Relaxed surfaces of Sr2SnO4 (I4/mmm)

Miller indices refer to the conventional cell with roughly a = 4.0 Å, c = 12.5 Å. A slab's termination, or an adsorbate's site, needn't be the most stable one. Unless it was free, the lattice is the bulk crystal's, which may come from another functional.

A (001) slab (8 O, 2 Sn and 4 Sr atoms), relaxed in r2SCAN:
14
Lattice="4.057 0 0 0 4.057 0 0 0 25.8335" pbc="T T F"
O 0 0 7.708
Sr 2.029 2.029 7.941
Sn 0 0 9.748
O 2.029 0 9.759
O 0 2.029 9.759
Sr 2.029 2.029 11.616
O 0 0 11.819
O 2.029 2.029 14.015
Sr 0 0 14.218
O 2.029 0 16.075
O 0 2.029 16.075
Sn 2.029 2.029 16.085
Sr 0 0 17.892
O 2.029 2.029 18.125

A (110) slab (16 O, 4 Sn and 8 Sr atoms), relaxed in r2SCAN with the first 12 atoms held:
28
Lattice="5.7375 0 0 -2.8688 6.311 0 0 0 26.875" pbc="T T F"
Sn 2.869 0 12.003
Sr 0 1.846 12.003
O 2.869 2.061 12.003
O 0 4.25 12.003
Sr 2.869 4.465 12.003
O 1.434 0 13.438
O 4.303 0 13.438
Sn 0 0 14.872
Sr 2.869 1.846 14.872
O 0 2.061 14.872
O 2.869 4.25 14.872
Sr 0 4.465 14.872
O 3.889 0 8.053
Sn 5.566 0 9.104
O 0.208 1.994 9.125
O 3.077 4.317 9.125
Sr 2.81 1.882 9.179
Sr -0.059 4.429 9.179
O 1.567 0 10.398
O 4.487 0 10.786
O 1.618 0 16.089
O 4.435 0 16.477
Sr -0.059 1.882 17.697
Sr 2.81 4.429 17.697
Sn 2.697 0 17.771
O 3.077 1.994 17.75
O 0.208 4.317 17.75
O 1.02 0 18.822

A (100) slab (24 O, 6 Sn and 12 Sr atoms), relaxed in r2SCAN:
42
Lattice="4.057 0 0 0 12.6219 0 0 0 25.5426" pbc="T T F"
O 2.029 6.311 7.561
Sn 0 0 7.793
O 2.029 0 7.756
O 0 2.025 7.929
Sr 0 4.414 7.899
Sr 0 8.208 7.899
O 0 10.597 7.929
O 2.029 4.232 9.603
Sn 2.029 6.311 9.614
O 2.029 8.39 9.603
Sr 2.029 1.811 9.7
O 0 6.311 9.698
Sr 2.029 10.811 9.7
O 0 0 9.821
O 2.029 6.311 11.658
Sn 0 0 11.834
O 2.029 0 11.832
Sr 0 4.464 11.789
Sr 0 8.158 11.789
O 0 2.061 11.875
O 0 10.561 11.875
O 2.029 4.25 13.668
O 0 6.311 13.711
Sn 2.029 6.311 13.709
O 2.029 8.372 13.668
Sr 2.029 1.847 13.754
Sr 2.029 10.775 13.754
O 0 0 13.885
O 2.029 6.311 15.722
O 2.029 0 15.844
Sr 0 4.5 15.843
Sr 0 8.122 15.843
Sn 0 0 15.929
O 0 2.079 15.94
O 0 10.543 15.94
Sr 2.029 1.897 17.643
O 2.029 4.286 17.613
O 2.029 8.336 17.613
Sr 2.029 10.725 17.643
O 0 6.311 17.786
Sn 2.029 6.311 17.75
O 0 0 17.981

A (101) slab (32 O, 8 Sn and 16 Sr atoms), relaxed in r2SCAN with the first 26 atoms held:
56
Lattice="6.9324 0 0 2.3743 7.7589 0 0 0 30.8497" pbc="T T F"
Sr 1.681 1.607 12.127
Sr 2.868 5.486 12.127
O 3.869 0.937 12.863
O 5.056 4.817 12.863
Sn 5.745 0.363 13.494
O 6.339 2.303 13.494
Sn 6.932 4.243 13.494
O 7.526 6.182 13.494
O 1.876 3.669 14.124
O 3.064 7.548 14.124
Sr 4.064 2.999 14.86
Sr 5.252 6.878 14.86
O 5.152 0.545 15.425
O 6.339 4.424 15.425
Sr 7.426 1.97 15.99
Sr 8.613 5.85 15.99
O 2.682 1.301 16.725
O 3.869 5.18 16.725
Sn 4.558 0.727 17.356
O 5.152 2.666 17.356
Sn 5.745 4.606 17.356
O 6.339 6.546 17.356
O 6.435 0.152 17.987
O 7.622 4.032 17.987
Sr 2.877 3.362 18.722
Sr 4.064 7.242 18.722
O 3.244 7.463 7.739
Sr 2.734 1.059 8.49
Sr 4.05 5.33 8.533
O 4.893 0.572 9.296
O 6.127 4.516 9.308
Sn 6.832 0.013 9.467
O 3.005 3.295 9.566
Sn 7.984 3.923 9.647
O 7.523 1.963 9.666
O 1.84 5.766 9.714
O 4.252 7.204 10.31
Sr 5.244 2.535 10.881
Sr 6.467 6.573 11.043
O 6.397 0.182 11.555
O 7.751 3.982 11.629
O 3.74 0.987 19.221
O 5.093 4.788 19.295
Sr 7.397 6.155 19.807
Sr 6.247 2.434 19.969
O 2.68 5.525 20.54
O 5.092 6.962 21.136
Sn 3.507 1.047 21.202
O 3.967 3.007 21.183
O 1.553 1.674 21.283
Sn 4.659 4.957 21.382
O 5.364 0.454 21.541
O 6.597 4.397 21.554
Sr 2.882 7.398 22.316
Sr 1.824 3.91 22.359
O 3.689 5.265 23.11
